Relaxed surfaces of EuGe5Te15Bi6 (P31m)

Miller indices refer to the conventional cell with roughly a = 7.5 Å, c = 17.6 Å. A slab's termination, or an adsorbate's site, needn't be the most stable one. Unless it was free, the lattice is the bulk crystal's, which may come from another functional.

A (0001) slab (6 Bi, 1 Eu, 5 Ge and 15 Te atoms, net moment 7 μB), relaxed in r2SCAN+rVV10 with the first 9 atoms held:
27
Lattice="7.5304 0 0 -3.7652 6.5215 0 0 0 30.0073" pbc="T T F"
Ge 2.506 0 13.187
Ge -1.253 2.17 13.187
Ge 2.512 4.351 13.187
Te 4.895 0 14.878
Te 1.317 2.282 14.878
Te -2.448 4.24 14.878
Eu 0 0 16.641
Ge 3.765 2.174 16.662
Ge 0 4.348 16.662
Te 2.511 0 7.729
Te -1.256 2.175 7.729
Te 2.51 4.347 7.729
Bi 5.033 0 9.454
Bi 1.249 2.163 9.454
Bi -2.517 4.359 9.454
Te 0 0 11.523
Te 3.765 2.174 11.564
Te 0 4.348 11.564
Te 2.632 0 18.407
Te -1.316 2.28 18.407
Te 2.449 4.242 18.407
Bi 5.057 0 20.507
Bi 1.237 2.142 20.507
Bi -2.528 4.379 20.507
Te 3.765 2.174 22.205
Te 0 4.348 22.205
Te 0 0 22.277

A (10-10) slab (12 Bi, 2 Eu, 10 Ge and 30 Te atoms, net moment 14 μB), relaxed in r2SCAN+rVV10 with the first 18 atoms held:
54
Lattice="7.5304 0 0 0 17.5169 0 0 0 26.5454" pbc="T T F"
Ge 0 1.713 12.186
Bi 5.002 5.553 12.155
Te 0 7.261 12.186
Te 2.509 10.299 12.188
Bi 5.014 12.032 12.175
Te 0 14.137 12.186
Ge 2.512 15.756 12.182
Te 2.449 3.456 12.292
Te 5.083 17.446 12.294
Te 6.214 3.456 14.253
Te 1.317 17.446 14.251
Ge 3.765 1.713 14.36
Bi 1.237 5.553 14.391
Te 3.765 7.261 14.36
Te 6.274 10.299 14.357
Bi 1.249 12.032 14.37
Te 3.765 14.137 14.36
Ge 6.277 15.756 14.363
Te 2.425 3.54 7.679
Te 2.349 10.365 7.716
Te 7.443 13.998 7.731
Te 5.018 17.295 7.669
Te 0.102 7.277 7.814
Bi 4.76 12.043 7.948
Ge 0.32 1.909 8.006
Bi 5.329 5.567 7.97
Ge 2.681 15.962 8.012
Ge 6.27 15.633 9.527
Bi 1.092 12.044 9.742
Bi 1.405 5.603 9.837
Eu 3.751 1.688 9.88
Te 6.409 3.487 9.87
Te 3.877 7.294 9.87
Te 6.118 10.316 9.887
Te 3.672 14.087 9.854
Te 1.126 17.482 9.909
Te 4.891 17.482 16.636
Eu 7.516 1.688 16.666
Te 2.644 3.487 16.675
Bi 5.17 5.603 16.708
Te 0.111 7.294 16.675
Te 2.353 10.316 16.658
Te 7.437 14.087 16.692
Bi 4.857 12.044 16.803
Ge 2.505 15.633 17.019
Ge 4.085 1.909 18.54
Ge 6.447 15.962 18.533
Bi 1.564 5.567 18.575
Bi 0.995 12.043 18.598
Te 3.867 7.277 18.731
Te 6.115 10.365 18.83
Te 3.678 13.998 18.815
Te 6.191 3.54 18.866
Te 1.253 17.295 18.877

A (2-1-13) slab (24 Bi, 4 Eu, 20 Ge and 60 Te atoms, net moment 28 μB), relaxed in r2SCAN+rVV10 with the first 27 atoms held:
108
Lattice="13.043 0 0 6.5215 20.843 0 0 0 28.1225" pbc="T T F"
Te 10.763 14.258 13.674
Te 15.323 14.258 13.674
Te 6.521 18.841 13.715
Te 10.869 18.783 13.677
Te 15.217 18.783 13.677
Te 6.521 9.969 13.819
Ge 4.348 12.081 13.836
Ge 8.695 12.081 13.836
Eu 13.043 12.063 13.825
Te 6.521 14.159 13.828
Bi 13.043 16.648 13.837
Bi 8.664 16.677 13.792
Bi 17.422 16.677 13.792
Te 10.761 9.867 13.976
Te 15.325 9.867 13.976
Bi 4.358 3.314 14.148
Bi 8.684 3.314 14.148
Ge 4.351 7.799 14.064
Ge 8.692 7.799 14.064
Ge 13.043 7.802 14.059
Bi 13.043 3.303 14.164
Te 6.521 5.727 14.219
Te 2.174 5.759 14.24
Te 10.869 5.759 14.24
Te 2.176 1.174 14.268
Te 6.521 1.172 14.271
Te 10.867 1.174 14.268
Te 15.215 9.911 7.911
Te 10.948 9.966 7.948
Te 6.385 10.066 7.924
Te 2.179 5.383 7.982
Te 6.552 5.358 7.976
Te 10.829 5.374 7.988
Ge 13.051 11.664 8.038
Bi 8.682 7.428 8.093
Bi 4.386 7.451 8.097
Bi 12.985 7.461 8.108
Ge 4.27 11.663 8.141
Te 2.168 0.11 10.416
Te 10.883 0.106 10.434
Te 6.531 0.196 10.471
Eu 6.537 14.188 10.646
Te 8.838 16.372 10.606
Te 17.264 16.363 10.585
Te 13.05 16.279 10.675
Bi 6.526 19.006 10.75
Bi 15.198 19.04 10.719
Bi 10.901 19.053 10.716
Ge 10.861 9.963 10.846
Ge 6.571 10.051 10.831
Te 13.066 11.922 10.75
Te 4.301 11.911 10.945
Ge 10.875 14.527 10.907
Ge 15.224 14.526 10.894
Te 4.348 3.183 11.021
Te 13.035 3.193 11.05
Te 4.361 7.751 11.018
Te 8.686 7.809 10.988
Te 13.038 7.773 11.042
Ge 15.125 9.887 11.041
Te 8.742 11.926 11.013
Te 8.697 3.167 11.107
Bi 2.19 5.301 11.074
Bi 6.481 5.29 11.106
Bi 10.869 5.267 11.13
Te 4.258 12.315 16.921
Te 8.698 16.859 16.903
Te 13.053 16.94 16.912
Te 17.415 16.867 16.88
Te 4.264 7.843 17.038
Te 8.807 7.883 17.045
Te 13.022 7.94 16.978
Te 13.092 12.204 17.027
Te 8.802 12.311 16.981
Bi 6.526 14.719 17.02
Eu 6.525 10.096 17.093
Bi 10.893 14.84 17.084
Bi 15.2 14.837 17.075
Bi 2.16 0.997 17.243
Ge 10.87 9.865 17.171
Ge 15.087 9.902 17.229
Bi 6.521 0.999 17.257
Bi 10.879 1.012 17.251
Te 4.34 3.672 17.295
Te 8.689 3.719 17.339
Te 13.051 3.653 17.342
Ge 6.326 5.625 17.299
Ge 2.167 5.476 17.383
Ge 10.926 5.511 17.381
Te 6.524 19.898 17.562
Te 10.87 19.913 17.573
Te 15.227 19.922 17.59
Ge 4.02 7.812 19.823
Ge 8.562 7.879 19.817
Bi 8.599 12.358 19.909
Bi 4.409 12.518 19.863
Bi 12.949 12.526 19.912
Te 10.841 10.112 20.019
Te 15.252 10.055 20.017
Te 6.507 14.664 20.017
Te 10.926 14.71 20.03
Te 15.233 14.678 20.023
Ge 8.497 4.031 20.072
Te 2.366 5.713 20.145
Te 6.542 5.954 20.076
Eu 13.046 7.803 20.135
Te 10.622 5.731 20.201
Te 6.565 10.14 20.284

A (2-1-12) slab (18 Bi, 3 Eu, 15 Ge and 45 Te atoms, net moment 21 μB), relaxed in r2SCAN+rVV10 with the first 30 atoms held:
81
Lattice="13.043 0 0 0 19.067 0 0 0 26.0094" pbc="T T F"
Te 6.521 12.608 11.189
Te 2.282 12.534 11.361
Te 10.761 12.534 11.361
Ge 0 10.511 11.785
Ge 4.351 10.509 11.791
Ge 8.692 10.509 11.791
Te 2.174 8.526 12.303
Te 6.521 8.491 12.288
Te 10.869 8.526 12.303
Bi 0 6.092 12.636
Bi 4.358 6.099 12.619
Bi 8.684 6.099 12.619
Te 4.348 0.722 13.046
Te 8.695 0.722 13.046
Te 0 0.785 13.073
Te 2.176 4.009 13.092
Te 6.521 4.008 13.095
Te 10.867 4.009 13.092
Bi 2.143 17.732 13.508
Bi 10.9 17.732 13.508
Bi 6.521 17.71 13.558
Te 4.242 15.326 13.793
Te 8.801 15.326 13.793
Te 0 15.254 13.962
Ge 2.174 13.206 14.314
Eu 6.521 13.187 14.306
Ge 10.869 13.206 14.314
Te 0 11.121 14.648
Te 4.24 11.047 14.82
Te 8.803 11.047 14.82
Te 0 13.952 7.791
Ge 6.521 11.729 8.631
Ge 1.858 12.106 8.616
Ge 11.185 12.106 8.616
Te 0 10.058 8.781
Te 4.429 9.981 8.923
Te 8.614 9.981 8.923
Bi 6.521 7.685 9.353
Te 2.158 2.322 9.482
Te 10.885 2.322 9.482
Te 6.521 2.421 9.511
Te 0 5.537 9.548
Bi 2.192 7.599 9.482
Bi 10.851 7.599 9.482
Te 4.342 5.526 9.574
Te 8.701 5.526 9.574
Bi 0 0.451 10.116
Bi 4.368 0.501 10.076
Bi 8.675 0.501 10.076
Te 6.521 16.811 10.491
Te 2.311 16.879 10.459
Te 10.732 16.879 10.459
Eu 0 14.716 10.771
Ge 4.366 15.119 10.968
Ge 8.677 15.119 10.968
Ge 6.521 8.691 15.125
Ge 2.157 8.826 15.499
Ge 10.886 8.826 15.499
Te 4.388 6.97 15.614
Te 8.655 6.97 15.614
Te 0 6.947 15.65
Bi 2.167 4.298 16.057
Bi 6.521 4.273 16.062
Bi 10.876 4.298 16.057
Te 2.179 18.242 16.536
Te 6.521 18.21 16.543
Te 10.864 18.242 16.536
Te 0 2.423 16.626
Te 4.336 2.402 16.631
Te 8.707 2.402 16.631
Bi 4.456 16.001 16.798
Bi 8.587 16.001 16.798
Bi 0 16.276 16.777
Te 2.241 13.691 17.197
Te 10.802 13.691 17.197
Ge 4.003 11.566 17.516
Ge 9.04 11.566 17.516
Te 6.521 13.868 17.454
Eu 0 11.476 17.722
Te 2.372 9.443 18.149
Te 10.671 9.443 18.149
